Relaxed structures: AgAlO2

Biaxial strain was applied to AgAlO2 in the (0001) plane. Positive strain is tensile. The atoms and the rest of the lattice relaxed, so that the only stress is the imposed one.

AgAlO2 (R-3m), relaxed in LAK (VASP):
{"group": "R-3m", "cell": {"a": 2.911, "c": 18.632}, "sites": [["Ag", "3a", 0, 0, 0], ["Al", "3b", 0, 0, 0.5], ["O", "6c", 0, 0, 0.1155]]}

AgAlO2 (R-3m), -1% biaxial strain in the (0001) plane, relaxed in r2SCAN (VASP):
{"group": "R-3m", "cell": {"a": 2.851, "c": 18.429}, "sites": [["Ag", "3a", 0, 0, 0], ["Al", "3b", 0, 0, 0.5], ["O", "6c", 0, 0, 0.1145]]}

AgAlO2 (R-3m), -1% biaxial strain in the (0001) plane, relaxed in PBEsol (Quantum ESPRESSO):
{"group": "R-3m", "cell": {"a": 2.848, "c": 18.322}, "sites": [["Ag", "3a", 0, 0, 0], ["Al", "3b", 0, 0, 0.5], ["O", "6c", 0, 0, 0.1141]]}

AgAlO2 (R-3m), -1% biaxial strain in the (0001) plane, relaxed in LDA (VASP):
{"group": "R-3m", "cell": {"a": 2.825, "c": 18.152}, "sites": [["Ag", "3a", 0, 0, 0], ["Al", "3b", 0, 0, 0.5], ["O", "6c", 0, 0, 0.1138]]}

AgAlO2 (R-3m), -1% biaxial strain in the (0001) plane, relaxed in LAK (VASP):
{"group": "R-3m", "cell": {"a": 2.882, "c": 18.678}, "sites": [["Ag", "3a", 0, 0, 0], ["Al", "3b", 0, 0, 0.5], ["O", "6c", 0, 0, 0.1153]]}

AgAlO2 (R-3m), -0.5% biaxial strain in the (0001) plane, relaxed in r2SCAN (VASP):
{"group": "R-3m", "cell": {"a": 2.865, "c": 18.404}, "sites": [["Ag", "3a", 0, 0, 0], ["Al", "3b", 0, 0, 0.5], ["O", "6c", 0, 0, 0.1146]]}

AgAlO2 (R-3m), -0.5% biaxial strain in the (0001) plane, relaxed in PBEsol (Quantum ESPRESSO):
{"group": "R-3m", "cell": {"a": 2.863, "c": 18.295}, "sites": [["Ag", "3a", 0, 0, 0], ["Al", "3b", 0, 0, 0.5], ["O", "6c", 0, 0, 0.1142]]}

AgAlO2 (R-3m), -0.5% biaxial strain in the (0001) plane, relaxed in LDA (VASP):
{"group": "R-3m", "cell": {"a": 2.84, "c": 18.125}, "sites": [["Ag", "3a", 0, 0, 0], ["Al", "3b", 0, 0, 0.5], ["O", "6c", 0, 0, 0.1139]]}

AgAlO2 (R-3m), -0.5% biaxial strain in the (0001) plane, relaxed in LAK (VASP):
{"group": "R-3m", "cell": {"a": 2.896, "c": 18.655}, "sites": [["Ag", "3a", 0, 0, 0], ["Al", "3b", 0, 0, 0.5], ["O", "6c", 0, 0, 0.1154]]}

AgAlO2 (R-3m), +0.5% biaxial strain in the (0001) plane, relaxed in r2SCAN (VASP):
{"group": "R-3m", "cell": {"a": 2.894, "c": 18.355}, "sites": [["Ag", "3a", 0, 0, 0], ["Al", "3b", 0, 0, 0.5], ["O", "6c", 0, 0, 0.1149]]}

AgAlO2 (R-3m), +0.5% biaxial strain in the (0001) plane, relaxed in PBEsol (Quantum ESPRESSO):
{"group": "R-3m", "cell": {"a": 2.892, "c": 18.242}, "sites": [["Ag", "3a", 0, 0, 0], ["Al", "3b", 0, 0, 0.5], ["O", "6c", 0, 0, 0.1145]]}

AgAlO2 (R-3m), +0.5% biaxial strain in the (0001) plane, relaxed in LDA (VASP):
{"group": "R-3m", "cell": {"a": 2.868, "c": 18.069}, "sites": [["Ag", "3a", 0, 0, 0], ["Al", "3b", 0, 0, 0.5], ["O", "6c", 0, 0, 0.1142]]}

AgAlO2 (R-3m), +0.5% biaxial strain in the (0001) plane, relaxed in LAK (VASP):
{"group": "R-3m", "cell": {"a": 2.925, "c": 18.608}, "sites": [["Ag", "3a", 0, 0, 0], ["Al", "3b", 0, 0, 0.5], ["O", "6c", 0, 0, 0.1156]]}

AgAlO2 (R-3m), +1% biaxial strain in the (0001) plane, relaxed in r2SCAN (VASP):
{"group": "R-3m", "cell": {"a": 2.908, "c": 18.331}, "sites": [["Ag", "3a", 0, 0, 0], ["Al", "3b", 0, 0, 0.5], ["O", "6c", 0, 0, 0.115]]}

AgAlO2 (R-3m), +1% biaxial strain in the (0001) plane, relaxed in PBEsol (Quantum ESPRESSO):
{"group": "R-3m", "cell": {"a": 2.906, "c": 18.215}, "sites": [["Ag", "3a", 0, 0, 0], ["Al", "3b", 0, 0, 0.5], ["O", "6c", 0, 0, 0.1146]]}

AgAlO2 (R-3m), +1% biaxial strain in the (0001) plane, relaxed in LDA (VASP):
{"group": "R-3m", "cell": {"a": 2.883, "c": 18.041}, "sites": [["Ag", "3a", 0, 0, 0], ["Al", "3b", 0, 0, 0.5], ["O", "6c", 0, 0, 0.1144]]}

AgAlO2 (R-3m), +1% biaxial strain in the (0001) plane, relaxed in LAK (VASP):
{"group": "R-3m", "cell": {"a": 2.94, "c": 18.585}, "sites": [["Ag", "3a", 0, 0, 0], ["Al", "3b", 0, 0, 0.5], ["O", "6c", 0, 0, 0.1158]]}

AgAlO2 (R-3m), +1% biaxial strain in the (0001) plane, other dimensions held, relaxed in r2SCAN (VASP):
{"group": "R-3m", "cell": {"a": 2.908, "c": 18.381}, "sites": [["Ag", "3a", 0, 0, 0], ["Al", "3b", 0, 0, 0.5], ["O", "6c", 0, 0, 0.115]]}

AgAlO2 (R-3m), +1% biaxial strain in the (0001) plane, other dimensions held, relaxed in PBEsol (Quantum ESPRESSO):
{"group": "R-3m", "cell": {"a": 2.906, "c": 18.269}, "sites": [["Ag", "3a", 0, 0, 0], ["Al", "3b", 0, 0, 0.5], ["O", "6c", 0, 0, 0.1146]]}

AgAlO2 (R-3m), +1% biaxial strain in the (0001) plane, other dimensions held, relaxed in LDA (VASP):
{"group": "R-3m", "cell": {"a": 2.883, "c": 18.096}, "sites": [["Ag", "3a", 0, 0, 0], ["Al", "3b", 0, 0, 0.5], ["O", "6c", 0, 0, 0.1143]]}

AgAlO2 (R-3m), +1% biaxial strain in the (0001) plane, other dimensions held, relaxed in LAK (VASP):
{"group": "R-3m", "cell": {"a": 2.94, "c": 18.633}, "sites": [["Ag", "3a", 0, 0, 0], ["Al", "3b", 0, 0, 0.5], ["O", "6c", 0, 0, 0.1158]]}
